Relaxed crystal structures

MoSe2 (P63/mmc), relaxed in r2SCAN:
{"group": "P6_3/mmc", "cell": {"a": 3.32, "c": 13.641}, "sites": [["Mo", "2c", "1/3", "2/3", 0.25], ["Se", "4f", "1/3", "2/3", 0.6288]]}

Li2Mo3Se4 (R-3), relaxed in r2SCAN:
{"group": "R-3", "cell": {"a": 10.276, "c": 11.16}, "sites": [["Li", "3a", 0, 0, 0], ["Li", "9d", 0.5, 0, 0.5], ["Mo", "18f", 0.0158, 0.1567, 0.4041], ["Se", "6c", 0, 0, 0.2169], ["Se", "18f", 0.0255, 0.3921, 0.2684]]}

NaLi3Mo6Se8 (R-3), relaxed in r2SCAN:
{"group": "R-3", "cell": {"a": 10.203, "c": 11.59}, "sites": [["Na", "3a", 0, 0, 0], ["Li", "9d", 0.5, 0, 0.5], ["Mo", "18f", 0.0153, 0.1575, 0.4076], ["Se", "6c", 0, 0, 0.2295], ["Se", "18f", 0.0237, 0.3901, 0.2675]]}

MgMo3Se4 (P-1), relaxed in r2SCAN:
{"group": "P-1", "cell": {"a": 6.861, "b": 6.908, "c": 7.009, "alpha": 97.76, "beta": 91, "gamma": 96.1}, "sites": [["Mg", "2i", 0.0637, 0.2627, 0.4117], ["Mo", "2i", 0.2426, 0.4113, 0.045], ["Mo", "2i", 0.4174, 0.5356, 0.7493], ["Mo", "2i", 0.4553, 0.7582, 0.0941], ["Se", "2i", 0.1331, 0.7164, 0.9002], ["Se", "2i", 0.2116, 0.1822, 0.7231], ["Se", "2i", 0.2685, 0.6254, 0.3916], ["Se", "2i", 0.3726, 0.1311, 0.2166]]}

MgMo3Se4 (P-1), relaxed in r2SCAN:
{"group": "P-1", "cell": {"a": 6.988, "b": 6.933, "c": 7.013, "alpha": 97.15, "beta": 96.72, "gamma": 91.97}, "sites": [["Mg", "1d", 0.5, 0, 0], ["Mg", "1c", 0, 0.5, 0], ["Mo", "2i", 0.5492, 0.2449, 0.4176], ["Mo", "2i", 0.7541, 0.5779, 0.4683], ["Mo", "2i", 0.4156, 0.543, 0.2474], ["Se", "2i", 0.8864, 0.2832, 0.632], ["Se", "2i", 0.214, 0.2128, 0.192], ["Se", "2i", 0.2963, 0.6448, 0.8764], ["Se", "2i", 0.3685, 0.1301, 0.6906]]}

Mg3Mo6As2Se6 (R-3), relaxed in r2SCAN:
{"group": "R-3", "cell": {"a": 10.41, "c": 10.997}, "sites": [["Mg", "9d", 0.5, 0, 0.5], ["Mo", "18f", 0.0167, 0.1533, 0.4012], ["As", "6c", 0, 0, 0.2052], ["Se", "18f", 0.0312, 0.3963, 0.2762]]}

Li2MgMo6Se8 (P1), relaxed in r2SCAN:
{"group": "P1", "cell": {"a": 7.035, "b": 6.989, "c": 6.979, "alpha": 94.24, "beta": 97.15, "gamma": 93.64}, "sites": [["Mg", "1a", -0.0024, 0.4988, -0.0003], ["Li", "1a", 0.4053, 0.9864, 0.0264], ["Li", "1a", 0.0178, 0.9711, 0.5891], ["Mo", "1a", 0.4158, 0.548, 0.2463], ["Mo", "1a", 0.2491, 0.419, 0.5367], ["Mo", "1a", 0.5425, 0.2473, 0.4178], ["Mo", "1a", 0.5856, 0.4523, 0.7527], ["Mo", "1a", 0.7514, 0.5806, 0.4605], ["Mo", "1a", 0.4596, 0.7528, 0.5806], ["Se", "1a", 0.3011, 0.6323, 0.8715], ["Se", "1a", 0.8829, 0.2905, 0.6359], ["Se", "1a", 0.6281, 0.8773, 0.2965], ["Se", "1a", 0.6966, 0.3643, 0.1277], ["Se", "1a", 0.1173, 0.711, 0.3609], ["Se", "1a", 0.3781, 0.1226, 0.704], ["Se", "1a", 0.2018, 0.2228, 0.2038], ["Se", "1a", 0.7942, 0.7796, 0.797]]}

Mg2WMo5Se8 (P1), relaxed in r2SCAN:
{"group": "P1", "cell": {"a": 6.993, "b": 6.922, "c": 7.021, "alpha": 97.16, "beta": 96.76, "gamma": 91.95}, "sites": [["Mg", "1a", 0.5, 0, 0], ["Mg", "1a", -0.0018, 0.5073, 0.0023], ["W", "1a", 0.5482, 0.2487, 0.4192], ["Mo", "1a", 0.4504, 0.7571, 0.5833], ["Mo", "1a", 0.7544, 0.5804, 0.4696], ["Mo", "1a", 0.2449, 0.424, 0.5324], ["Mo", "1a", 0.415, 0.5455, 0.2477], ["Mo", "1a", 0.5839, 0.4588, 0.7546], ["Se", "1a", 0.8853, 0.2841, 0.6332], ["Se", "1a", 0.113, 0.7195, 0.3688], ["Se", "1a", 0.2143, 0.2137, 0.1928], ["Se", "1a", 0.7855, 0.79, 0.8096], ["Se", "1a", 0.2951, 0.647, 0.8771], ["Se", "1a", 0.704, 0.3566, 0.1251], ["Se", "1a", 0.3673, 0.1315, 0.6916], ["Se", "1a", 0.6314, 0.8743, 0.3113]]}

CaMgMo6Se8 (P-1), relaxed in r2SCAN:
{"group": "P-1", "cell": {"a": 6.968, "b": 7.052, "c": 7.209, "alpha": 96.63, "beta": 96.8, "gamma": 92.34}, "sites": [["Ca", "1d", 0.5, 0, 0], ["Mg", "1c", 0, 0.5, 0], ["Mo", "2i", 0.5491, 0.2503, 0.4166], ["Mo", "2i", 0.7555, 0.5776, 0.4718], ["Mo", "2i", 0.4161, 0.5475, 0.2537], ["Se", "2i", 0.8842, 0.284, 0.6293], ["Se", "2i", 0.2098, 0.2236, 0.1995], ["Se", "2i", 0.2958, 0.6304, 0.8697], ["Se", "2i", 0.3663, 0.1305, 0.6736]]}

MgMo3Se4 (P-1), relaxed in r2SCANh:
{"group": "P-1", "cell": {"a": 6.977, "b": 6.92, "c": 7, "alpha": 97.1, "beta": 96.71, "gamma": 92.01}, "sites": [["Mg", "1d", 0.5, 0, 0], ["Mg", "1c", 0, 0.5, 0], ["Mo", "2i", 0.549, 0.2457, 0.4176], ["Mo", "2i", 0.7531, 0.5779, 0.4683], ["Mo", "2i", 0.4156, 0.543, 0.2482], ["Se", "2i", 0.8861, 0.2837, 0.6316], ["Se", "2i", 0.2141, 0.2131, 0.1925], ["Se", "2i", 0.2967, 0.6442, 0.8765], ["Se", "2i", 0.3689, 0.1299, 0.6904]]}

MgMo3Se4 (P1), relaxed in r2SCAN:
{"group": "P1", "cell": {"a": 7.022, "b": 6.885, "c": 6.891, "alpha": 95.96, "beta": 98.69, "gamma": 91.23}, "sites": [["Mg", "1a", 0, 0.51, 0], ["Mg", "1a", 0.8973, 0.0193, 0.1801], ["Mo", "1a", 0.4051, 0.5646, 0.2565], ["Mo", "1a", 0.2444, 0.4374, 0.5497], ["Mo", "1a", 0.5403, 0.2609, 0.4327], ["Mo", "1a", 0.5864, 0.4715, 0.7734], ["Mo", "1a", 0.7481, 0.5976, 0.4811], ["Mo", "1a", 0.4513, 0.7775, 0.6025], ["Se", "1a", 0.2952, 0.6599, 0.8846], ["Se", "1a", 0.8855, 0.2923, 0.6447], ["Se", "1a", 0.5989, 0.8881, 0.303], ["Se", "1a", 0.7059, 0.3761, 0.1454], ["Se", "1a", 0.1076, 0.7454, 0.3782], ["Se", "1a", 0.384, 0.1517, 0.7255], ["Se", "1a", 0.2087, 0.2317, 0.2021], ["Se", "1a", 0.7916, 0.8032, 0.8261]]}

MgMo3Se4 (P-1), relaxed in r2SCAN:
{"group": "P-1", "cell": {"a": 6.982, "b": 6.992, "c": 13.904, "alpha": 94.26, "beta": 94.88, "gamma": 96.63}, "sites": [["Mg", "2i", 0.0358, -0.02, 0.2624], ["Mg", "1d", 0.5, 0, 0], ["Mg", "1g", 0, 0.5, 0.5], ["Mo", "2i", 0.4299, 0.5253, 0.1224], ["Mo", "2i", 0.2616, 0.3989, 0.2726], ["Mo", "2i", 0.5518, 0.2322, 0.2099], ["Mo", "2i", 0.5921, 0.444, 0.3769], ["Mo", "2i", 0.7683, 0.5657, 0.2269], ["Mo", "2i", 0.4764, 0.7391, 0.2905], ["Se", "2i", 0.3127, 0.6249, 0.436], ["Se", "2i", 0.8889, 0.2846, 0.3203], ["Se", "2i", 0.6589, 0.8684, 0.1492], ["Se", "2i", 0.7167, 0.3611, 0.0585], ["Se", "2i", 0.1397, 0.6791, 0.181], ["Se", "2i", 0.385, 0.1055, 0.3598], ["Se", "2i", 0.2197, 0.188, 0.1063], ["Se", "2i", 0.8142, 0.7797, 0.3929]]}
